Relaxed structures from a DFT study of cleavage through a sheet of Pd on Co sites in the (0001) plane of Co (P63/mmc); 4.78 Pd per nm² or 1 per 4 primitive cells of the plane, neutral cell, cut between atomic planes 1.98 Å apart

They can include metastable forms, forms that only their symmetry keeps from distorting, and reference structures, such as a clean host or a free molecule. Many lattices were held, and may come from another functional. Learned potentials proposed many of the starting structures, and made any amorphous part.

A slab (31 Co and 1 Pd atoms, net moment 50.6 μB), relaxed in PBEsol with the first 8 atoms held:
32
Lattice="4.9146 0 0 2.4573 4.2562 0 0 0 26.4" pbc="T T F"
Co 1.228 0.709 12.203
Co 3.685 0.709 12.203
Co 2.457 2.837 12.203
Co 4.914 2.837 12.203
Co 2.457 1.418 14.188
Co 4.914 1.418 14.188
Co 3.685 3.546 14.188
Co 6.143 3.546 14.188
Co 2.457 1.418 6.294
Co 4.914 1.418 6.294
Co 3.685 3.546 6.294
Co 6.143 3.546 6.294
Co 1.228 0.709 8.221
Co 3.685 0.709 8.225
Co 2.457 2.837 8.221
Co 4.914 2.837 8.221
Co 2.457 1.418 10.233
Co 4.914 1.418 10.233
Co 3.685 3.546 10.234
Co 6.143 3.547 10.233
Co 3.685 0.709 16.146
Co 1.228 0.714 16.169
Co 2.452 2.834 16.169
Co 4.919 2.834 16.169
Co 3.685 3.546 18.147
Co 2.461 1.416 18.16
Co 4.91 1.416 18.16
Co 6.143 3.551 18.16
Co 1.228 0.711 20.082
Co 2.455 2.836 20.082
Co 4.916 2.836 20.082
Pd 3.685 0.709 20.363

A periodic cell of the crystal with a sheet of the guest (Co31Pd, net moment 49.6 μB), relaxed in PBEsol with its height free:
{"group": "P-6m2", "cell": {"a": 4.915, "c": 15.989}, "sites": [["Co", "1c", "1/3", "2/3", 0], ["Co", "2h", "1/3", "2/3", 0.2478], ["Co", "2i", "2/3", "1/3", 0.1236], ["Co", "2i", "2/3", "1/3", 0.3743], ["Co", "3j", 0.3337, 0.1668, 0], ["Co", "3k", 0.3303, 0.1652, 0.5], ["Co", "6n", 0.1646, 0.3292, 0.3711], ["Co", "6n", 0.1666, 0.3331, 0.1241], ["Co", "6n", 0.3341, 0.1671, 0.2486], ["Pd", "1d", "1/3", "2/3", 0.5]]}
